Relaxed structures from a DFT study of the reaction Ti* + 2 BF3(g) → [2 B in Ti's place, with 2 F adsorbed]* + TiF4(g) at a top Ti atom (originally bonded to 5 O) on bare anatase TiO2(101)

They can include metastable forms and reference structures, such as a clean host or a free molecule. Learned potentials proposed many of the starting structures, and made any amorphous part.

A slab (B2F2O128Ti63), relaxed in r2SCAN+rVV10 with the first 48 atoms held:
195
Lattice="12.7285 0 0 -3.7716 12.1569 0 0 0 32.5" pbc="T T F"
O 11.499 0.903 6
O 6.255 2.423 6
O 1.01 3.942 6
O 8.494 5.462 6
O 3.249 6.982 6
O -1.995 8.501 6
O 5.488 10.021 6
O 0.244 11.54 6
O 8.688 0.63 6.66
O 3.443 2.15 6.66
O 10.927 3.67 6.66
O 5.682 5.189 6.66
O 0.438 6.709 6.66
O 7.922 8.229 6.66
O 2.677 9.748 6.66
O -2.568 11.268 6.66
Ti 2.732 0.33 6.878
Ti 10.216 1.849 6.878
Ti 4.971 3.369 6.878
Ti -0.273 4.889 6.878
Ti 7.211 6.408 6.878
Ti 1.966 7.928 6.878
Ti 9.45 9.448 6.878
Ti 4.205 10.967 6.878
Ti 12.449 0.203 7.408
O 1.151 1.494 7.402
Ti 7.205 1.722 7.408
O 8.635 3.014 7.402
Ti 1.96 3.242 7.408
O 3.39 4.533 7.402
Ti 9.444 4.762 7.408
O -1.854 6.053 7.402
Ti 4.199 6.281 7.408
O 5.63 7.573 7.402
Ti -1.045 7.801 7.408
O 0.385 9.092 7.402
Ti 6.439 9.32 7.408
O 7.869 10.612 7.402
Ti 1.194 10.84 7.408
O 2.624 12.132 7.402
O 10.98 1.286 8.378
O 5.735 2.806 8.378
O 0.491 4.326 8.378
O 7.974 5.845 8.378
O 2.73 7.365 8.378
O -2.515 8.884 8.378
O 4.969 10.404 8.378
O -0.276 11.924 8.378
O 7.545 1.472 9.448
O 2.301 2.989 9.449
O 9.785 4.512 9.448
O -3.706 12.107 9.448
O 4.542 6.029 9.453
O -0.696 7.552 9.457
O 6.786 9.068 9.456
O 1.543 10.585 9.463
Ti 11.385 0.987 10.32
Ti 6.136 2.509 10.321
Ti 0.893 4.029 10.321
Ti 8.374 5.548 10.318
Ti 3.133 7.065 10.323
Ti -2.105 8.581 10.321
Ti 5.404 10.093 10.307
Ti 0.13 11.622 10.301
O 4.694 1.22 10.379
O -0.549 2.747 10.377
O 6.932 4.266 10.381
O 1.692 5.785 10.383
O 9.181 7.301 10.385
O 3.934 8.826 10.382
O -1.303 10.339 10.384
O 6.172 11.863 10.381
O 2.375 0.589 10.925
O 9.856 2.114 10.922
O 4.608 3.632 10.93
O -0.631 5.155 10.929
O 6.851 6.671 10.936
O 1.613 8.192 10.948
O 9.097 9.712 10.925
O 3.847 11.232 10.939
Ti 8.425 0.818 10.985
Ti 3.181 2.338 10.988
Ti 10.667 3.858 10.986
Ti 5.42 5.381 10.995
Ti 0.184 6.899 11.006
Ti 7.684 8.406 11.043
Ti 2.451 9.932 11.007
Ti -2.826 11.456 10.989
O 12.247 0.357 11.84
O 6.978 1.876 11.842
O 1.744 3.394 11.844
O 9.224 4.918 11.844
O 3.985 6.446 11.846
O 6.225 9.476 11.844
O -1.26 7.951 11.855
O 0.984 10.992 11.853
O 8.759 0.598 12.944
O 11 3.626 12.941
O 3.517 2.09 12.953
O 5.746 5.131 12.963
O 0.52 6.649 12.973
O 8.015 8.181 12.969
O 2.764 9.692 13.005
O -2.487 11.204 12.96
Ti 1.3 10.747 13.73
Ti 12.589 0.107 13.808
Ti 7.311 1.631 13.809
Ti 2.075 3.146 13.807
Ti 9.551 4.674 13.795
Ti 4.298 6.178 13.818
Ti -0.927 7.701 13.812
Ti 6.632 9.224 13.776
O 5.891 0.322 13.876
O 0.668 1.849 13.875
O 8.118 3.38 13.882
O 2.884 4.901 13.862
O 10.389 6.404 13.912
O 5.136 7.949 13.87
O -0.104 9.454 13.871
O 7.385 10.978 13.864
O 11.063 1.233 14.356
O 5.802 2.74 14.427
O 0.567 4.263 14.414
O 8.045 5.78 14.423
O -2.425 8.816 14.446
O 5.063 10.369 14.401
O -0.203 11.858 14.405
Ti 4.36 1.453 14.479
Ti -0.879 2.983 14.465
Ti 6.598 4.504 14.486
Ti 1.373 6.025 14.517
O 2.825 7.303 14.485
Ti 3.725 9.036 14.525
Ti -1.638 10.571 14.496
Ti 5.848 12.11 14.454
Ti 8.893 7.505 14.653
O 8.168 0.959 15.339
O 2.96 2.496 15.347
O 10.426 3.996 15.326
O 5.161 5.561 15.35
O 7.408 8.577 15.344
O -0.024 7.097 15.362
O 2.166 10.085 15.406
O -3.065 11.588 15.36
O 4.76 1.142 16.425
O -0.5 2.676 16.398
O 6.913 4.277 16.437
O -1.208 10.307 16.431
O 6.282 11.937 16.381
O 1.719 5.684 16.451
O 9.175 7.273 16.489
O 4.118 8.888 16.495
Ti 2.529 9.847 17.156
O -1.233 5.546 17.346
Ti 7.744 8.341 17.336
Ti 8.532 0.768 17.373
O 1.867 0.939 17.369
Ti 3.296 2.224 17.38
O 9.277 2.515 17.355
Ti 10.727 3.809 17.351
O 4.037 4.036 17.368
Ti 5.415 5.369 17.41
Ti 0.198 6.8 17.378
O 5.883 7.281 17.377
Ti -2.688 11.358 17.399
O 1.212 8.522 17.517
O 8.575 10.042 17.475
O 3.371 11.557 17.466
B 5.087 8.529 17.581
O 6.158 9.517 17.771
Ti 5.531 0.582 17.93
Ti 0.212 2.094 17.913
Ti 7.694 3.687 17.917
Ti -0.448 9.723 17.938
Ti 6.981 11.263 17.856
Ti 2.339 5.037 17.997
O 12.309 0.287 18.124
O 7.024 1.838 18.127
O 9.215 4.851 18.104
O -1.206 7.958 18.055
O 1.094 10.919 18.121
O 1.772 3.253 18.2
Ti 9.976 6.654 18.321
O 3.848 6.162 18.574
O 9.503 0.046 18.766
O 4.241 1.543 18.791
O 11.67 3.07 18.757
O 6.425 4.713 18.775
O 1.065 6.022 18.808
O 8.467 7.58 18.808
O 4.208 8.517 18.761
O -1.724 10.678 18.807
B 3.717 7.36 19.252
F 10.571 6.317 19.95
F 3.076 7.368 20.409

A slab (B2F2O128Ti63), relaxed in r2SCAN+rVV10 with the first 48 atoms held:
195
Lattice="12.7285 0 0 -3.7716 12.1569 0 0 0 32.5" pbc="T T F"
O 11.499 0.903 6
O 6.255 2.423 6
O 1.01 3.942 6
O 8.494 5.462 6
O 3.249 6.982 6
O -1.995 8.501 6
O 5.488 10.021 6
O 0.244 11.54 6
O 8.688 0.63 6.66
O 3.443 2.15 6.66
O 10.927 3.67 6.66
O 5.682 5.189 6.66
O 0.438 6.709 6.66
O 7.922 8.229 6.66
O 2.677 9.748 6.66
O -2.568 11.268 6.66
Ti 2.732 0.33 6.878
Ti 10.216 1.849 6.878
Ti 4.971 3.369 6.878
Ti -0.273 4.889 6.878
Ti 7.211 6.408 6.878
Ti 1.966 7.928 6.878
Ti 9.45 9.448 6.878
Ti 4.205 10.967 6.878
Ti 12.449 0.203 7.408
O 1.151 1.494 7.402
Ti 7.205 1.722 7.408
O 8.635 3.014 7.402
Ti 1.96 3.242 7.408
O 3.39 4.533 7.402
Ti 9.444 4.762 7.408
O -1.854 6.053 7.402
Ti 4.199 6.281 7.408
O 5.63 7.573 7.402
Ti -1.045 7.801 7.408
O 0.385 9.092 7.402
Ti 6.439 9.32 7.408
O 7.869 10.612 7.402
Ti 1.194 10.84 7.408
O 2.624 12.132 7.402
O 10.98 1.286 8.378
O 5.735 2.806 8.378
O 0.491 4.326 8.378
O 7.974 5.845 8.378
O 2.73 7.365 8.378
O -2.515 8.884 8.378
O 4.969 10.404 8.378
O -0.276 11.924 8.378
O 2.301 2.989 9.447
O 9.788 4.508 9.449
O 4.539 6.028 9.449
O -0.695 7.549 9.449
O 6.777 9.07 9.437
O -3.708 12.111 9.444
O 7.55 1.466 9.468
O 1.547 10.589 9.467
Ti 11.381 0.99 10.318
Ti 6.162 2.485 10.316
Ti 0.896 4.028 10.321
Ti 8.37 5.538 10.319
Ti 3.136 7.073 10.32
Ti -2.106 8.587 10.318
Ti 5.367 10.117 10.312
Ti 0.142 11.619 10.333
O 4.704 1.217 10.387
O -0.549 2.748 10.378
O 6.933 4.259 10.38
O 1.692 5.788 10.377
O 9.181 7.298 10.373
O 3.933 8.829 10.384
O -1.302 10.339 10.381
O 6.171 11.865 10.389
O 2.378 0.59 10.92
O 9.859 2.114 10.936
O 4.606 3.631 10.925
O -0.631 5.155 10.938
O 6.848 6.668 10.915
O 1.612 8.196 10.944
O 9.094 9.712 10.907
Ti 3.19 2.342 10.982
Ti 10.668 3.862 10.988
Ti 5.415 5.367 10.984
Ti 0.184 6.899 10.99
Ti 7.671 8.408 10.957
Ti 2.421 9.939 11.016
O 3.852 11.228 10.958
Ti -2.82 11.459 10.976
Ti 8.442 0.819 11.06
O 12.245 0.359 11.839
O 1.752 3.395 11.841
O 9.218 4.904 11.842
O 3.986 6.446 11.842
O -1.252 7.958 11.843
O 6.237 9.482 11.831
O 6.982 1.876 11.861
O 0.991 10.981 11.872
O 8.011 8.169 12.91
O -2.483 11.206 12.937
O 8.772 0.591 12.996
O 3.515 2.079 12.953
O 10.996 3.61 12.952
O 5.749 5.131 12.952
O 0.534 6.66 12.958
O 2.78 9.682 13.007
Ti 12.581 0.119 13.794
Ti 7.356 1.593 13.817
Ti 2.09 3.15 13.805
Ti 9.55 4.657 13.804
O 2.88 4.908 13.85
Ti 4.309 6.203 13.806
O 10.377 6.404 13.846
Ti -0.924 7.704 13.801
Ti 6.572 9.262 13.756
Ti 1.349 10.719 13.844
O 5.908 0.313 13.893
O 0.665 1.862 13.871
O 8.126 3.369 13.899
O 5.144 7.944 13.875
O -0.08 9.438 13.897
O 7.391 10.981 13.893
O 11.074 1.23 14.418
O 5.802 2.738 14.424
O 0.568 4.263 14.402
O 8.042 5.779 14.403
Ti 8.853 7.526 14.42
O -2.428 8.819 14.393
O 5.082 10.35 14.431
O -0.182 11.847 14.411
Ti 4.38 1.456 14.472
Ti -0.871 2.987 14.475
Ti 6.587 4.483 14.466
Ti 1.367 6.016 14.488
O 2.823 7.301 14.495
Ti 3.657 9.052 14.537
Ti -1.626 10.58 14.459
Ti 5.89 12.092 14.648
O 10.433 4.018 15.342
O 5.156 5.542 15.336
O -0.076 7.033 15.343
O 7.46 8.572 15.287
O -3.02 11.628 15.326
O 8.151 0.963 15.385
O 2.986 2.521 15.35
O 2.25 10.053 15.428
O 4.755 1.127 16.425
O -0.486 2.715 16.42
O 6.919 4.289 16.433
O 1.688 5.669 16.439
O 9.24 7.26 16.391
O -1.234 10.289 16.407
O 4.188 8.82 16.507
O 6.235 11.909 16.489
O 6.001 7.3 17.235
B 5.363 8.54 17.154
Ti 7.849 8.437 17.282
O 1.064 8.537 17.322
O 8.613 10.083 17.343
Ti 8.542 0.725 17.384
O 1.88 0.983 17.356
Ti 3.304 2.232 17.383
O 9.266 2.535 17.376
Ti 10.72 3.769 17.372
O 4.057 4.087 17.407
Ti 5.42 5.385 17.381
O -1.209 5.523 17.384
Ti 0.214 6.814 17.357
Ti 2.564 9.742 17.421
Ti -2.692 11.395 17.353
O 3.367 11.526 17.536
O 6.177 9.499 17.72
Ti 5.536 0.564 17.921
Ti 0.244 2.134 17.927
Ti 7.682 3.681 17.912
Ti 9.95 6.683 17.92
Ti -0.484 9.723 17.913
Ti 2.375 5.097 17.972
O 12.322 0.332 18.103
O 6.99 1.856 18.098
O 9.234 4.88 18.133
O -1.237 7.91 18.131
O 1.797 3.3 18.205
O 1.078 10.875 18.153
Ti 7.034 11.282 18.257
O 3.821 6.384 18.386
O 8.619 7.628 18.73
O 4.243 1.535 18.785
O 11.673 3.064 18.785
O 6.426 4.758 18.756
O 1.134 6.124 18.809
O 3.229 8.722 18.839
O -1.754 10.707 18.769
O 9.464 0.164 18.857
B 3.53 7.463 19.235
F 7.5 10.572 19.814
F 3.593 7.202 20.536

A slab (B2F2O128Ti63), relaxed in r2SCAN+rVV10 with the first 48 atoms held:
195
Lattice="12.7285 0 0 -3.7716 12.1569 0 0 0 32.5" pbc="T T F"
O 11.499 0.903 6
O 6.255 2.423 6
O 1.01 3.942 6
O 8.494 5.462 6
O 3.249 6.982 6
O -1.995 8.501 6
O 5.488 10.021 6
O 0.244 11.54 6
O 8.688 0.63 6.66
O 3.443 2.15 6.66
O 10.927 3.67 6.66
O 5.682 5.189 6.66
O 0.438 6.709 6.66
O 7.922 8.229 6.66
O 2.677 9.748 6.66
O -2.568 11.268 6.66
Ti 2.732 0.33 6.878
Ti 10.216 1.849 6.878
Ti 4.971 3.369 6.878
Ti -0.273 4.889 6.878
Ti 7.211 6.408 6.878
Ti 1.966 7.928 6.878
Ti 9.45 9.448 6.878
Ti 4.205 10.967 6.878
Ti 12.449 0.203 7.408
O 1.151 1.494 7.402
Ti 7.205 1.722 7.408
O 8.635 3.014 7.402
Ti 1.96 3.242 7.408
O 3.39 4.533 7.402
Ti 9.444 4.762 7.408
O -1.854 6.053 7.402
Ti 4.199 6.281 7.408
O 5.63 7.573 7.402
Ti -1.045 7.801 7.408
O 0.385 9.092 7.402
Ti 6.439 9.32 7.408
O 7.869 10.612 7.402
Ti 1.194 10.84 7.408
O 2.624 12.132 7.402
O 10.98 1.286 8.378
O 5.735 2.806 8.378
O 0.491 4.326 8.378
O 7.974 5.845 8.378
O 2.73 7.365 8.378
O -2.515 8.884 8.378
O 4.969 10.404 8.378
O -0.276 11.924 8.378
O 7.546 1.471 9.449
O 9.789 4.511 9.448
O 6.779 9.07 9.437
O -3.706 12.11 9.442
O 2.3 2.991 9.451
O 4.539 6.03 9.455
O -0.691 7.547 9.471
O 1.546 10.582 9.467
Ti 11.39 0.99 10.319
Ti 6.132 2.512 10.322
Ti 0.895 4.033 10.319
Ti 8.376 5.545 10.319
Ti 3.127 7.061 10.322
Ti -2.066 8.555 10.315
Ti 5.375 10.113 10.313
Ti 0.128 11.619 10.304
O 4.696 1.219 10.381
O -0.547 2.747 10.379
O 6.931 4.266 10.382
O 1.694 5.784 10.392
O 9.185 7.298 10.376
O 3.93 8.827 10.383
O -1.297 10.334 10.383
O 6.169 11.868 10.378
O 2.375 0.587 10.915
O 9.859 2.115 10.93
O 4.608 3.632 10.927
O -0.63 5.153 10.94
O 6.851 6.672 10.923
O 9.093 9.714 10.906
O 3.85 11.23 10.946
Ti 8.428 0.83 10.987
Ti 3.181 2.332 10.988
Ti 10.669 3.863 10.988
Ti 5.423 5.384 10.995
O 1.614 8.19 10.964
Ti 7.685 8.421 10.961
Ti 2.439 9.925 11.013
Ti -2.827 11.441 10.977
Ti 0.196 6.885 11.09
O 12.25 0.354 11.835
O 6.98 1.879 11.843
O 1.746 3.402 11.85
O 9.223 4.91 11.842
O 6.233 9.478 11.829
O 3.977 6.443 11.851
O -1.255 7.955 11.867
O 0.983 10.988 11.859
O 8.755 0.597 12.947
O 3.512 2.086 12.946
O 11.01 3.629 12.95
O 8.012 8.179 12.917
O -2.479 11.207 12.945
O 5.738 5.135 12.962
O 0.525 6.639 13.016
O 2.768 9.691 13.016
Ti 1.3 10.738 13.741
Ti 12.6 0.112 13.796
Ti 7.307 1.633 13.81
Ti 2.075 3.16 13.8
Ti 9.561 4.663 13.803
Ti 4.283 6.176 13.815
Ti -0.853 7.656 13.83
Ti 6.59 9.259 13.764
O 5.896 0.317 13.875
O 0.67 1.854 13.88
O 8.125 3.375 13.889
O 2.884 4.9 13.908
O 10.398 6.399 13.879
O 5.127 7.954 13.862
O -0.088 9.438 13.882
O 7.387 10.98 13.858
O 11.063 1.235 14.33
O 5.802 2.744 14.409
O 8.047 5.785 14.383
Ti 8.884 7.539 14.428
O -2.431 8.816 14.396
O 5.078 10.367 14.402
O -0.202 11.848 14.405
Ti 4.363 1.442 14.466
Ti -0.875 2.984 14.477
O 0.575 4.252 14.477
Ti 6.603 4.509 14.478
O 2.829 7.301 14.532
Ti 3.708 9.021 14.536
Ti -1.642 10.547 14.476
Ti 5.854 12.126 14.456
Ti 1.412 5.983 14.761
O 8.166 0.959 15.345
O 2.971 2.495 15.336
O 10.431 4.012 15.34
O 7.443 8.563 15.293
O -3.056 11.574 15.342
O 5.169 5.566 15.351
O -0.04 7.095 15.422
O 2.161 10.076 15.424
O 4.772 1.155 16.402
O -0.563 2.611 16.404
O 6.928 4.284 16.423
O 9.211 7.251 16.381
O -1.218 10.242 16.419
O 6.3 11.98 16.38
O 4.134 8.915 16.482
O 1.718 5.706 16.574
Ti 2.532 9.86 17.18
O 1.871 0.898 17.33
Ti 3.277 2.251 17.334
Ti 7.725 8.366 17.285
Ti 8.517 0.783 17.377
O 9.268 2.532 17.381
Ti 10.741 3.776 17.378
O 4.02 4.053 17.428
Ti 5.369 5.393 17.396
O -1.194 5.51 17.386
O 5.911 7.331 17.356
O 8.574 10.035 17.422
Ti -2.663 11.338 17.383
Ti 0.313 6.737 17.453
O 3.37 11.56 17.485
O 1.228 8.5 17.585
B 5.105 8.573 17.555
O 6.187 9.549 17.736
Ti 5.505 0.599 17.921
Ti 0.214 2.054 17.9
Ti 7.683 3.72 17.914
Ti 9.962 6.706 17.897
Ti -0.45 9.68 17.929
Ti 6.995 11.296 17.851
O 7.01 1.859 18.111
O 1.726 3.211 18.077
O 9.246 4.884 18.122
O -1.219 7.901 18.116
O 1.074 10.919 18.082
O 12.336 0.249 18.163
Ti 2.423 4.926 18.522
O 3.874 6.28 18.485
O 8.577 7.58 18.714
O 4.24 8.608 18.746
O 9.501 0.055 18.762
O 4.21 1.54 18.762
O 11.686 3.038 18.773
O 6.419 4.76 18.754
O -1.712 10.647 18.797
O 1.028 6.003 18.949
B 3.745 7.442 19.211
F 2.899 4.396 20.134
F 3.089 7.428 20.359

A slab (B2F2O128Ti63), relaxed in r2SCAN+rVV10 with the first 48 atoms held:
195
Lattice="12.7285 0 0 -3.7716 12.1569 0 0 0 32.5" pbc="T T F"
O 11.499 0.903 6
O 6.255 2.423 6
O 1.01 3.942 6
O 8.494 5.462 6
O 3.249 6.982 6
O -1.995 8.501 6
O 5.488 10.021 6
O 0.244 11.54 6
O 8.688 0.63 6.66
O 3.443 2.15 6.66
O 10.927 3.67 6.66
O 5.682 5.189 6.66
O 0.438 6.709 6.66
O 7.922 8.229 6.66
O 2.677 9.748 6.66
O -2.568 11.268 6.66
Ti 2.732 0.33 6.878
Ti 10.216 1.849 6.878
Ti 4.971 3.369 6.878
Ti -0.273 4.889 6.878
Ti 7.211 6.408 6.878
Ti 1.966 7.928 6.878
Ti 9.45 9.448 6.878
Ti 4.205 10.967 6.878
Ti 12.449 0.203 7.408
O 1.151 1.494 7.402
Ti 7.205 1.722 7.408
O 8.635 3.014 7.402
Ti 1.96 3.242 7.408
O 3.39 4.533 7.402
Ti 9.444 4.762 7.408
O -1.854 6.053 7.402
Ti 4.199 6.281 7.408
O 5.63 7.573 7.402
Ti -1.045 7.801 7.408
O 0.385 9.092 7.402
Ti 6.439 9.32 7.408
O 7.869 10.612 7.402
Ti 1.194 10.84 7.408
O 2.624 12.132 7.402
O 10.98 1.286 8.378
O 5.735 2.806 8.378
O 0.491 4.326 8.378
O 7.974 5.845 8.378
O 2.73 7.365 8.378
O -2.515 8.884 8.378
O 4.969 10.404 8.378
O -0.276 11.924 8.378
O 2.299 2.989 9.448
O 9.79 4.51 9.449
O 4.539 6.034 9.447
O -3.709 12.108 9.448
O 7.55 1.467 9.453
O -0.697 7.547 9.471
O 6.781 9.07 9.454
O 1.542 10.581 9.457
Ti 11.387 0.988 10.322
Ti 6.141 2.504 10.32
Ti 0.897 4.029 10.32
Ti 8.385 5.555 10.322
Ti 3.122 7.063 10.318
Ti -2.084 8.564 10.318
Ti 5.378 10.109 10.327
Ti 0.126 11.62 10.283
O 4.699 1.22 10.376
O -0.545 2.745 10.38
O 6.942 4.265 10.378
O 1.693 5.784 10.39
O 9.179 7.306 10.383
O 3.928 8.825 10.384
O -1.311 10.34 10.379
O 6.17 11.865 10.381
O 2.371 0.592 10.922
O 9.858 2.115 10.935
O 4.613 3.632 10.91
O -0.629 5.151 10.939
O 6.856 6.675 10.929
O 9.087 9.712 10.924
O 3.849 11.23 10.948
Ti 8.431 0.824 10.999
Ti 3.186 2.332 10.985
Ti 10.67 3.861 10.987
Ti 5.432 5.376 10.972
O 1.609 8.187 10.953
Ti 7.669 8.43 10.993
Ti 2.443 9.921 11.025
Ti -2.827 11.447 10.986
Ti 0.186 6.888 11.067
O 12.234 0.355 11.845
O 6.995 1.877 11.846
O 1.755 3.407 11.847
O 9.244 4.927 11.844
O 3.985 6.439 11.846
O 0.969 11.003 11.827
O -1.265 7.953 11.864
O 6.223 9.476 11.851
O 3.531 2.105 12.94
O 5.753 5.124 12.924
O -2.503 11.197 12.947
O 8.774 0.576 12.972
O 11.017 3.615 12.955
O 0.511 6.643 13.007
O 7.996 8.186 12.972
O 2.731 9.701 12.997
Ti 1.288 10.76 13.69
Ti 12.577 0.112 13.805
O 5.898 0.335 13.844
Ti 7.328 1.62 13.813
Ti 2.087 3.155 13.8
Ti 9.586 4.677 13.807
Ti 4.301 6.194 13.78
Ti -0.874 7.68 13.823
Ti 6.561 9.236 13.828
O 0.658 1.859 13.859
O 8.159 3.366 13.855
O 2.915 4.892 13.922
O 10.39 6.422 13.905
O 5.111 7.953 13.889
O -0.12 9.459 13.851
O 7.374 10.974 13.888
O 11.065 1.226 14.429
O 5.822 2.742 14.406
O 0.584 4.26 14.442
Ti 6.641 4.495 14.417
O 8.068 5.785 14.392
O -2.442 8.825 14.446
O 5.049 10.353 14.444
O -0.219 11.876 14.375
Ti 4.372 1.449 14.464
Ti -0.861 2.983 14.479
O 2.815 7.296 14.462
Ti 8.862 7.559 14.485
Ti -1.639 10.57 14.468
Ti 5.852 12.101 14.508
Ti 3.658 9.027 14.616
Ti 1.407 5.994 14.681
O 2.963 2.473 15.331
O 10.456 4.027 15.347
O 5.267 5.576 15.308
O -3.04 11.623 15.341
O 8.181 0.955 15.37
O -0.03 7.112 15.401
O 7.398 8.559 15.374
O 2.08 10.183 15.363
O 4.783 1.137 16.412
O -0.478 2.686 16.423
O 7.027 4.192 16.369
O -1.212 10.296 16.423
O 1.725 5.723 16.524
O 9.175 7.268 16.451
O 3.872 8.894 16.481
O 6.258 11.82 16.458
Ti 2.479 9.888 17.087
Ti 5.472 5.158 17.243
Ti 3.297 2.213 17.346
O 4.116 3.968 17.313
O 8.554 10.111 17.334
Ti 8.531 0.751 17.395
O 1.88 0.945 17.355
O 9.348 2.504 17.365
Ti 10.773 3.788 17.378
O -1.16 5.542 17.391
Ti 0.335 6.787 17.406
Ti 7.778 8.393 17.424
Ti -2.666 11.36 17.361
O 1.162 8.554 17.524
O 3.381 11.54 17.536
O 6.143 7.25 17.577
Ti 5.52 0.59 17.942
Ti 0.299 2.167 17.929
Ti 7.768 3.667 17.903
O 4.05 6.388 17.924
Ti 10.017 6.708 17.92
Ti -0.459 9.723 17.94
Ti 7.094 11.426 17.99
O 7.057 1.834 18.111
O 1.817 3.312 18.117
O 9.291 4.885 18.137
O -1.207 7.92 18.119
O 1.022 10.965 18.129
O 12.382 0.339 18.208
B 4.902 7.434 18.157
Ti 2.534 5.101 18.332
O 6.539 9.654 18.627
O 6.46 4.614 18.713
O 9.541 0.173 18.822
O 4.239 1.555 18.781
O 11.732 3.093 18.793
O 8.709 7.668 18.802
O -1.775 10.658 18.791
O 1.154 6.102 18.896
O 4.587 8.386 19.095
B 5.453 9.385 19.412
F 3.274 4.761 19.905
F 5.217 10.096 20.497

A slab (B2F2O128Ti63), relaxed in r2SCAN+rVV10 with the first 48 atoms held:
195
Lattice="12.7285 0 0 -3.7716 12.1569 0 0 0 32.5" pbc="T T F"
O 11.499 0.903 6
O 6.255 2.423 6
O 1.01 3.942 6
O 8.494 5.462 6
O 3.249 6.982 6
O -1.995 8.501 6
O 5.488 10.021 6
O 0.244 11.54 6
O 8.688 0.63 6.66
O 3.443 2.15 6.66
O 10.927 3.67 6.66
O 5.682 5.189 6.66
O 0.438 6.709 6.66
O 7.922 8.229 6.66
O 2.677 9.748 6.66
O -2.568 11.268 6.66
Ti 2.732 0.33 6.878
Ti 10.216 1.849 6.878
Ti 4.971 3.369 6.878
Ti -0.273 4.889 6.878
Ti 7.211 6.408 6.878
Ti 1.966 7.928 6.878
Ti 9.45 9.448 6.878
Ti 4.205 10.967 6.878
Ti 12.449 0.203 7.408
O 1.151 1.494 7.402
Ti 7.205 1.722 7.408
O 8.635 3.014 7.402
Ti 1.96 3.242 7.408
O 3.39 4.533 7.402
Ti 9.444 4.762 7.408
O -1.854 6.053 7.402
Ti 4.199 6.281 7.408
O 5.63 7.573 7.402
Ti -1.045 7.801 7.408
O 0.385 9.092 7.402
Ti 6.439 9.32 7.408
O 7.869 10.612 7.402
Ti 1.194 10.84 7.408
O 2.624 12.132 7.402
O 10.98 1.286 8.378
O 5.735 2.806 8.378
O 0.491 4.326 8.378
O 7.974 5.845 8.378
O 2.73 7.365 8.378
O -2.515 8.884 8.378
O 4.969 10.404 8.378
O -0.276 11.924 8.378
O 6.778 9.07 9.446
O -3.705 12.112 9.446
O 7.552 1.473 9.462
O 2.304 2.989 9.455
O 9.786 4.509 9.452
O 4.539 6.025 9.461
O -0.697 7.55 9.452
O 1.543 10.586 9.457
Ti 11.386 1.001 10.316
Ti 6.15 2.501 10.298
Ti 0.902 4.027 10.319
Ti 8.371 5.541 10.32
Ti 3.141 7.052 10.324
Ti -2.105 8.58 10.321
Ti 5.375 10.11 10.315
Ti 0.125 11.631 10.303
O 4.7 1.221 10.381
O -0.548 2.751 10.381
O 6.933 4.259 10.391
O 1.691 5.785 10.38
O 9.172 7.305 10.375
O 3.931 8.825 10.378
O -1.307 10.342 10.382
O 6.17 11.869 10.382
O 2.378 0.591 10.925
O 9.861 2.116 10.944
O 4.609 3.631 10.936
O -0.63 5.156 10.937
O 6.845 6.669 10.927
O 1.609 8.194 10.946
O 9.092 9.713 10.923
O 3.849 11.23 10.941
Ti 8.451 0.809 11.037
Ti 3.191 2.343 11.008
Ti 10.669 3.871 11
Ti 5.418 5.374 11.025
Ti 0.18 6.901 11.006
Ti 7.667 8.411 10.983
Ti 2.435 9.922 10.993
Ti -2.827 11.454 10.984
O 12.237 0.36 11.836
O 6.972 1.868 11.845
O 1.75 3.4 11.848
O 9.224 4.921 11.843
O -1.261 7.95 11.843
O 6.221 9.489 11.84
O 0.986 10.991 11.848
O 3.976 6.444 11.855
O 7.986 8.175 12.93
O 8.752 0.581 12.988
O 3.514 2.085 12.972
O 10.998 3.634 12.963
O 5.74 5.142 12.978
O 0.524 6.662 12.974
O 2.781 9.697 12.996
O -2.492 11.227 12.951
Ti 7.3 1.639 13.741
Ti 1.274 10.77 13.737
Ti 12.573 0.147 13.789
Ti 2.082 3.152 13.808
Ti 9.54 4.662 13.814
Ti 4.313 6.173 13.836
Ti -0.918 7.698 13.819
Ti 6.565 9.255 13.784
O 5.884 0.329 13.887
O 0.645 1.874 13.864
O 8.108 3.378 13.855
O 2.881 4.906 13.883
O 10.377 6.408 13.874
O 5.115 7.964 13.868
O -0.123 9.463 13.86
O 7.353 11.004 13.871
O 11.06 1.254 14.396
O 5.784 2.745 14.422
O 0.563 4.278 14.426
O 8.036 5.787 14.408
O -2.448 8.826 14.376
O -0.206 11.85 14.442
Ti 4.362 1.465 14.535
Ti -0.883 3.012 14.5
Ti 6.594 4.496 14.546
Ti 1.362 6.033 14.534
O 2.818 7.316 14.499
Ti 8.854 7.531 14.457
Ti 3.654 9.043 14.508
O 5.062 10.354 14.511
Ti -1.662 10.571 14.48
Ti 5.897 12.098 14.597
O 8.142 1.022 15.348
O 2.915 2.463 15.35
O 7.446 8.601 15.292
O -3.081 11.618 15.334
O 10.4 4.006 15.354
O 5.156 5.54 15.364
O -0.05 7.096 15.361
O 2.131 10.08 15.364
O -0.486 2.742 16.439
O 7.01 4.194 16.418
O 9.223 7.287 16.394
O -1.338 10.241 16.432
O 4.754 1.162 16.481
O 1.72 5.726 16.46
O 6.257 12.023 16.486
O 3.996 8.846 16.572
Ti 8.545 0.91 17.175
Ti 2.298 9.838 17.175
O 4.036 3.932 17.287
O -1.192 5.554 17.349
O 6.477 6.896 17.261
Ti 7.62 8.236 17.275
O 1.792 0.949 17.364
Ti 3.261 2.253 17.386
Ti 10.769 3.836 17.415
Ti 0.26 6.743 17.444
O 8.422 10.168 17.406
Ti -2.802 11.399 17.35
O 3.317 11.637 17.38
O 9.358 2.512 17.483
Ti 5.405 5.393 17.455
O 1.11 8.518 17.491
B 4.73 9.274 17.645
O 6.067 9.438 17.739
Ti 0.263 2.165 17.948
Ti 9.928 6.754 17.945
Ti 7.687 3.725 17.97
Ti 2.52 5.124 17.971
Ti -0.597 9.73 17.966
O 0.971 10.94 18.035
Ti 5.491 0.677 18.052
O 7.015 1.887 18.075
O 12.228 0.385 18.152
O 1.804 3.292 18.226
O 9.268 4.914 18.154
O -1.222 7.909 18.183
Ti 7.077 11.225 18.187
O 3.972 6.2 18.258
O 3.873 9.792 18.657
B 3.935 11.263 18.723
O 5.209 11.899 18.743
O 11.716 3.147 18.815
O 6.39 4.601 18.831
O 1.14 6.033 18.832
O 8.645 7.693 18.751
O -1.856 10.693 18.792
O 4.18 1.569 18.86
F 3.023 11.766 19.688
F 7.306 10.791 19.883
